Relaxed point defects in Hf5O2N5 (C2/m)

Each is one defect in a periodic cell, named by the atoms that it adds and removes. Nearby atoms may have rearranged, and its site needn't be the most stable one. Unless it was free, the lattice is the bulk crystal's, which may come from another functional.

One interstitial P atom (Hf30N30O12P), relaxed in r2SCAN with the lattice free:
73
Lattice="0 -9.2236 0 -2.7849 4.6118 -8.7358 10.4796 0 -0.0111" pbc="T T T"
Hf 7.647 -1.564 -8.664
Hf 7.647 1.533 -8.664
N 3.919 -4.627 -8.343
N -1.284 -3.124 -8.302
N 3.912 -1.558 -8.303
N -1.005 -0.015 -8.349
N 3.912 1.528 -8.303
N -1.284 3.093 -8.302
Hf -0.16 -4.627 -7.097
Hf 4.996 -3.113 -7.103
Hf -0.056 -1.621 -7.138
Hf 5.026 -0.015 -7.102
Hf -0.056 1.591 -7.138
Hf 4.996 3.082 -7.103
O 6.648 -4.627 -6.886
O 1.459 -3.123 -6.888
O 6.446 -1.687 -6.871
P -2.095 -0.015 -6.909
O 1.543 -0.015 -6.898
O 6.446 1.656 -6.871
O 1.459 3.092 -6.888
N 4.04 -4.627 -5.667
N -0.794 -0.015 -5.667
N -1.131 -6.128 -5.64
N -1.131 -3.126 -5.64
N 4.014 -1.553 -5.645
N 4.014 1.523 -5.645
Hf 7.853 -4.627 -5.051
Hf 7.834 -1.566 -5.096
Hf 7.834 1.535 -5.096
Hf 2.587 -6.164 -5
Hf 2.587 -3.09 -5
Hf 2.582 -0.015 -5.014
N 6.483 -6.158 -4.365
N 6.483 -3.096 -4.365
N 1.25 -4.627 -4.294
N 1.28 -1.573 -4.25
N 6.479 -0.015 -4.308
N 1.28 1.542 -4.25
Hf -0.141 -6.163 -3.667
Hf 5.109 -4.627 -3.726
Hf -0.141 -3.091 -3.667
Hf 5.109 -1.545 -3.727
Hf -0.144 -0.015 -3.67
Hf 5.109 1.515 -3.727
N 3.653 -6.148 -3.096
N 8.863 -4.627 -3.091
N 3.653 -3.106 -3.096
N 8.855 -1.546 -3.115
N 3.647 -0.015 -3.094
N 8.855 1.516 -3.115
O 6.246 -7.688 -1.887
O 6.247 -4.627 -1.886
O 6.246 -1.566 -1.887
O 0.993 -0.015 -1.859
O 0.989 -6.136 -1.814
O 0.989 -3.118 -1.814
Hf 2.563 -7.702 -1.7
Hf 7.825 -6.157 -1.681
Hf 2.597 -4.627 -1.722
Hf 7.825 -3.097 -1.681
Hf 2.563 -1.552 -1.7
Hf 7.807 -0.015 -1.74
N 8.95 -7.712 -0.492
N 3.745 -6.194 -0.504
N 8.904 -4.627 -0.476
N 3.745 -3.06 -0.504
N 8.95 -1.542 -0.492
N 3.71 -0.015 -0.497
Hf 5.214 -7.712 -0.058
Hf 5.214 -1.542 -0.058
Hf 5.228 -4.627 -0.04
Hf 10.436 -0.015 -0.016

One interstitial B atom (BHf30N30O12), relaxed in r2SCAN with the lattice free:
73
Lattice="0 -9.219 0 -2.7735 4.6095 -8.688 10.4421 0 -0.0128" pbc="T T T"
Hf 7.653 -1.521 -8.53
Hf 7.653 1.536 -8.53
N 3.896 -4.602 -8.301
N -1.264 -3.093 -8.255
N 3.903 -1.536 -8.256
N 3.903 1.551 -8.256
N -1.264 3.108 -8.255
N -1.13 0.008 -8.235
Hf -0.151 -4.602 -7.056
Hf 4.976 -3.099 -7.062
Hf -0.068 -1.597 -7.092
Hf -0.068 1.613 -7.092
Hf 4.976 3.114 -7.062
Hf 5.043 0.008 -7.005
O 1.466 -3.101 -6.851
B -1.843 0.008 -6.871
O 1.466 3.117 -6.851
O 6.621 -4.602 -6.848
O 6.432 -1.697 -6.828
O 1.495 0.008 -6.848
O 6.432 1.712 -6.828
N -1.121 -6.105 -5.613
N 4.013 -4.602 -5.638
N -1.121 -3.099 -5.613
N 3.987 -1.533 -5.624
N -0.935 0.008 -5.642
N 3.987 1.549 -5.624
Hf 7.819 -1.521 -5.199
Hf 7.819 1.537 -5.199
Hf 2.571 -6.137 -4.971
Hf 7.816 -4.602 -5.022
Hf 2.571 -3.066 -4.971
Hf 2.568 0.008 -4.98
N 6.428 0.008 -4.487
N 6.464 -6.132 -4.371
N 6.464 -3.072 -4.371
N 1.247 -4.602 -4.246
N 1.262 -1.543 -4.233
N 1.262 1.559 -4.233
Hf 5.105 -4.602 -3.704
Hf 5.108 -1.529 -3.731
Hf -0.191 0.008 -3.68
Hf 5.108 1.544 -3.731
Hf -0.159 -6.148 -3.629
Hf -0.159 -3.056 -3.629
N 3.642 -6.128 -3.08
N 3.642 -3.075 -3.08
N 8.807 -1.52 -3.1
N 3.647 0.008 -3.085
N 8.807 1.535 -3.1
N 8.831 -4.602 -3.037
O 6.23 -7.677 -1.897
O 6.231 -4.602 -1.866
O 6.23 -1.527 -1.897
O 0.976 0.008 -1.863
O 0.983 -6.111 -1.788
O 0.983 -3.092 -1.788
Hf 2.54 -7.674 -1.711
Hf 2.572 -4.602 -1.715
Hf 2.54 -1.529 -1.711
Hf 7.808 0.008 -1.693
Hf 7.819 -6.142 -1.641
Hf 7.819 -3.062 -1.641
N 8.929 -7.681 -0.472
N 3.719 -6.151 -0.496
N 3.719 -3.053 -0.496
N 8.929 -1.522 -0.472
N 3.7 0.008 -0.504
N 8.933 -4.602 -0.389
Hf 5.187 -7.683 -0.07
Hf 5.187 -1.52 -0.07
Hf 10.411 -9.211 -0.014
Hf 5.216 -4.602 -0.027

One interstitial Cl atom (ClHf30N30O12), relaxed in r2SCAN with the lattice free:
73
Lattice="0 -9.2044 0 -2.8184 4.6022 -8.8948 10.4019 0 0.055" pbc="T T T"
Hf 7.536 -4.591 -8.817
Hf 7.536 1.544 -8.817
N -1.374 -3.056 -8.51
N -1.374 0.009 -8.51
N 3.868 -4.599 -8.408
N 3.847 -1.523 -8.381
N 3.868 1.552 -8.408
N -1.375 3.079 -8.42
Hf -0.277 -1.523 -7.649
Hf -0.198 -4.587 -7.225
Hf 4.977 -3.058 -7.163
Hf 4.977 0.011 -7.163
Hf -0.198 1.541 -7.225
Hf 4.978 3.079 -7.197
O 1.453 -3.238 -7.074
O 1.453 0.191 -7.074
O 6.556 -4.6 -6.954
O 6.575 -1.524 -6.987
O 6.556 1.553 -6.954
O 1.378 3.079 -6.989
N -1.294 -3.134 -5.866
N -1.294 0.087 -5.866
N -1.169 -6.126 -5.746
N 4.01 -4.584 -5.72
N 4.021 -1.524 -5.711
N 4.01 1.537 -5.72
Cl 0.649 -1.523 -5.494
Hf 2.544 -6.126 -5.131
Hf 7.786 -4.587 -5.071
Hf 7.786 -1.524 -5.149
Hf 7.786 1.54 -5.071
Hf 2.572 -3.038 -5.02
Hf 2.572 -0.009 -5.02
N 6.43 -6.126 -4.379
N 1.222 -4.589 -4.391
N 6.421 -3.054 -4.41
N 6.421 0.007 -4.41
N 1.222 1.542 -4.391
Hf -0.153 -6.126 -3.754
Hf 5.05 -4.597 -3.76
Hf 5.05 1.55 -3.76
Hf -0.092 -3.039 -3.67
Hf 5.079 -1.524 -3.7
Hf -0.092 -0.008 -3.67
N 1.647 -1.524 -3.547
N 3.583 -6.126 -3.162
N 8.794 -4.587 -3.09
N 3.679 -3.117 -3.086
N 8.778 -1.524 -3.121
N 3.68 0.07 -3.086
N 8.794 1.54 -3.09
O 6.195 -7.661 -1.88
O 0.97 -6.126 -1.914
O 6.195 -4.591 -1.88
O 6.185 -1.524 -1.857
O 0.922 -3.19 -1.819
O 0.922 0.143 -1.819
Hf 2.561 -7.669 -1.745
Hf 7.741 -6.126 -1.696
Hf 2.561 -4.583 -1.745
Hf 7.768 -3.06 -1.675
Hf 7.768 0.012 -1.675
Hf 2.519 -1.524 -1.644
N 3.72 -6.126 -0.535
N 3.686 -3.052 -0.482
N 8.893 -1.524 -0.459
N 3.686 0.005 -0.482
N 8.855 -7.664 -0.444
N 8.855 -4.587 -0.444
Hf 5.209 -7.685 0.004
Hf 10.292 -6.126 -0.017
Hf 5.209 -4.566 0.004
Hf 5.166 -1.524 0.017

One interstitial C atom (CHf30N30O12), relaxed in r2SCAN with the lattice free:
73
Lattice="0 -9.1937 0 -2.7615 4.5969 -8.8096 10.3546 0 0.0012" pbc="T T T"
Hf 2.41 -3.065 -8.775
Hf 2.442 -0.006 -8.78
Hf 2.41 3.052 -8.775
N 3.885 -4.603 -8.325
N -1.271 -3.076 -8.343
N 3.916 -1.523 -8.31
N -1.279 -0.006 -8.324
N 3.916 1.51 -8.31
N -1.271 3.063 -8.343
Hf -0.159 -4.603 -7.121
Hf 5.032 -3.071 -7.129
Hf -0.149 -1.541 -7.106
Hf 5.083 -0.006 -7.075
Hf -0.149 1.528 -7.106
Hf 5.032 3.058 -7.129
O 6.624 -1.635 -6.988
O 6.624 1.623 -6.988
O 6.609 -4.603 -6.934
O 1.409 -3.078 -6.909
O 1.42 -0.006 -6.922
O 1.409 3.065 -6.909
N -1.155 -6.126 -5.694
N 4.016 -4.603 -5.678
N -1.155 -3.08 -5.694
N 3.948 -1.573 -5.732
N -1.145 -0.006 -5.692
N 3.948 1.56 -5.732
Hf 7.734 -4.603 -5.089
Hf 7.71 -1.51 -5.079
Hf 2.574 -0.006 -5.082
N 6.049 -0.006 -5.062
Hf 7.71 1.497 -5.079
Hf 2.585 -6.138 -5.048
Hf 2.585 -3.069 -5.048
N 6.386 -6.131 -4.404
N 1.223 -4.603 -4.376
N 6.386 -3.075 -4.404
N 1.211 -1.538 -4.391
N 1.211 1.526 -4.391
C 6.714 -0.006 -3.789
Hf -0.167 -6.14 -3.736
Hf 5.045 -4.603 -3.696
Hf -0.167 -3.067 -3.736
Hf 5.074 -1.51 -3.719
Hf -0.159 -0.006 -3.699
Hf 5.074 1.497 -3.719
N 3.59 -6.13 -3.086
N 8.758 -4.603 -3.106
N 3.59 -3.076 -3.086
N 3.574 -0.006 -3.104
N 8.842 -1.58 -3.035
N 8.842 1.568 -3.035
O 1.017 -6.129 -1.872
O 6.172 -4.603 -1.854
O 1.017 -3.077 -1.872
O 1.007 -0.006 -1.865
O 6.148 -7.545 -1.789
O 6.148 -1.661 -1.789
Hf 7.67 -0.006 -1.752
Hf 2.575 -7.664 -1.683
Hf 2.578 -4.603 -1.672
Hf 2.575 -1.542 -1.683
Hf 7.75 -6.136 -1.649
Hf 7.75 -3.07 -1.649
N 8.857 -7.679 -0.464
N 8.89 -4.603 -0.453
N 8.857 -1.528 -0.464
N 3.702 -0.006 -0.462
N 3.689 -6.132 -0.439
N 3.689 -3.075 -0.439
Hf 0.017 -6.143 -0.01
Hf 0.017 -3.064 -0.01
Hf 10.324 -0.006 -0.015

One interstitial F atom (FHf30N30O12), relaxed in r2SCAN with the lattice free:
73
Lattice="0 -9.2176 0 -2.7592 4.6088 -8.8048 10.3601 0 -0.0031" pbc="T T T"
Hf 2.414 -3.075 -8.8
Hf 2.414 3.075 -8.8
N 3.883 -4.609 -8.363
N -1.247 -3.089 -8.392
N -1.247 3.089 -8.392
N 3.883 -1.522 -8.349
N -1.293 0 -8.336
N 3.883 1.522 -8.349
Hf 4.955 0 -7.336
Hf -0.166 -4.609 -7.194
Hf 5.044 -3.095 -7.165
Hf 5.044 3.095 -7.165
Hf -0.141 -1.534 -7.128
Hf -0.141 1.534 -7.128
O 6.597 -4.609 -6.96
O 6.771 -1.997 -7.022
O 6.771 1.997 -7.022
O 1.442 -3.069 -6.929
O 1.45 0 -6.941
O 1.442 3.069 -6.929
F 6.666 0 -6.162
N -1.133 -6.14 -5.71
N 4.055 -4.609 -5.703
N -1.133 -3.077 -5.71
N 4.098 -1.534 -5.686
N -1.084 0 -5.693
N 4.098 1.534 -5.686
Hf 2.603 -6.146 -5.082
Hf 7.752 -4.609 -5.124
Hf 2.603 -3.072 -5.082
Hf 7.725 -1.529 -5.112
Hf 2.623 0 -5.083
Hf 7.725 1.529 -5.112
N 1.284 -4.609 -4.359
N 1.26 -1.537 -4.409
N 1.26 1.537 -4.409
N 6.444 -6.145 -4.346
N 6.444 -3.072 -4.346
N 6.585 0 -3.884
Hf -0.13 -6.15 -3.76
Hf -0.13 -3.067 -3.76
Hf -0.123 0 -3.755
Hf 5.074 -4.609 -3.716
Hf 5.07 -1.537 -3.677
Hf 5.07 1.537 -3.677
N 8.811 -1.563 -3.152
N 8.811 1.564 -3.152
N 3.61 -6.143 -3.109
N 8.788 -4.609 -3.117
N 3.61 -3.074 -3.109
N 3.598 0 -3.117
O 0.997 -6.151 -1.897
O 6.175 -4.609 -1.875
O 0.997 -3.067 -1.897
O 0.997 0 -1.891
O 6.154 -7.585 -1.834
O 6.155 -1.632 -1.834
Hf 7.672 0 -1.845
Hf 2.562 -7.681 -1.682
Hf 7.755 -6.15 -1.731
Hf 2.549 -4.609 -1.738
Hf 7.755 -3.067 -1.731
Hf 2.562 -1.537 -1.682
N 8.849 -7.7 -0.567
N 8.849 -1.518 -0.567
N 3.668 -6.142 -0.482
N 3.668 -3.075 -0.482
N 3.704 0 -0.487
N 8.876 -4.609 -0.437
Hf 10.3 0 -0.057
Hf 0.016 -6.174 -0.019
Hf 5.113 -4.609 -0.046
Hf 0.016 -3.043 -0.019
